Relaxed crystal structures

IrWO6 (R-3), relaxed in r2SCAN:
{"group": "R-3", "cell": {"a": 5.275, "c": 13.037}, "sites": [["Ir", "3a", 0, 0, 0], ["W", "3b", 0, 0, 0.5], ["O", "18f", 0.209, -0.1234, 0.0831]]}

Mg3IrO6 (R-3), relaxed in HSE06:
{"group": "R-3", "cell": {"a": 8.57, "c": 10.18}, "sites": [["Ir", "3a", 0, 0, 0], ["Ir", "3b", 0, 0, 0.5], ["Mg", "18f", 0.0422, 0.2677, 0.2079], ["O", "18f", 0.0255, 0.1996, 0.3997], ["O", "18f", 0.1857, 0.1618, 0.1151]]}

Rb2RuO4 (P21/c), relaxed in r2SCAN:
{"group": "P2_1/n", "cell": {"a": 11.022, "b": 8.094, "c": 6.26, "beta": 92.32}, "sites": [["Ru", "4e", 0.4211, 0.2184, 0.2566], ["Rb", "4e", 0.4221, 0.659, 0.2357], ["Rb", "4e", 0.7051, 0.9951, 0.2331], ["O", "4e", 0.4265, 0.0021, 0.231], ["O", "4e", 0.5693, 0.3066, 0.2783], ["O", "4e", 0.3517, 0.3086, 0.0238], ["O", "4e", 0.3414, 0.2809, 0.483]]}

Rb2HfIrO6 (Fm-3m), relaxed in r2SCAN:
{"group": "Fm-3m", "cell": {"a": 8.083}, "sites": [["Ir", "4a", 0, 0, 0], ["Hf", "4b", 0.5, 0.5, 0.5], ["Rb", "8c", 0.25, 0.25, 0.25], ["O", "24e", 0.2405, 0, 0]]}

Rb2SnIrO6 (Fm-3m), relaxed in HSE06:
{"group": "Fm-3m", "cell": {"a": 8.02}, "sites": [["Ir", "4a", 0, 0, 0], ["Sn", "4b", 0.5, 0.5, 0.5], ["Rb", "8c", 0.25, 0.25, 0.25], ["O", "24e", 0.2407, 0, 0]]}

Rb2ThIrO6 (Fm-3m), relaxed in r2SCAN:
{"group": "Fm-3m", "cell": {"a": 8.481}, "sites": [["Ir", "4a", 0, 0, 0], ["Th", "4b", 0.5, 0.5, 0.5], ["Rb", "8c", 0.25, 0.25, 0.25], ["O", "24e", 0.2282, 0, 0]]}

Rb2ThIrO6 (Fm-3m), relaxed in HSE06:
{"group": "Fm-3m", "cell": {"a": 8.449}, "sites": [["Ir", "4a", 0, 0, 0], ["Th", "4b", 0.5, 0.5, 0.5], ["Rb", "8c", 0.25, 0.25, 0.25], ["O", "24e", 0.2275, 0, 0]]}

Rb2ThIrO6 (R3), relaxed in r2SCAN:
{"group": "R3", "cell": {"a": 5.809, "c": 18.724}, "sites": [["Ir", "3a", 0, 0, 0], ["Th", "3a", 0, 0, 0.3214], ["Rb", "3a", 0, 0, 0.52], ["Rb", "3a", 0, 0, 0.8002], ["O", "9b", 0.2433, 0.943, 0.058], ["O", "9b", 0.7239, 0.989, 0.9381]]}

Rb2ThIrO6 (P63mc), relaxed in r2SCAN:
{"group": "P6_3mc", "cell": {"a": 6.197, "c": 10.448}, "sites": [["Ir", "2b", "1/3", "2/3", 0.135], ["Th", "2b", "1/3", "2/3", 0.4235], ["Rb", "2a", 0, 0, 0.0728], ["Rb", "2b", "1/3", "2/3", 0.7789], ["O", "6c", 0.4827, 0.5173, 0.0292], ["O", "6c", 0.1935, 0.8065, 0.251]]}
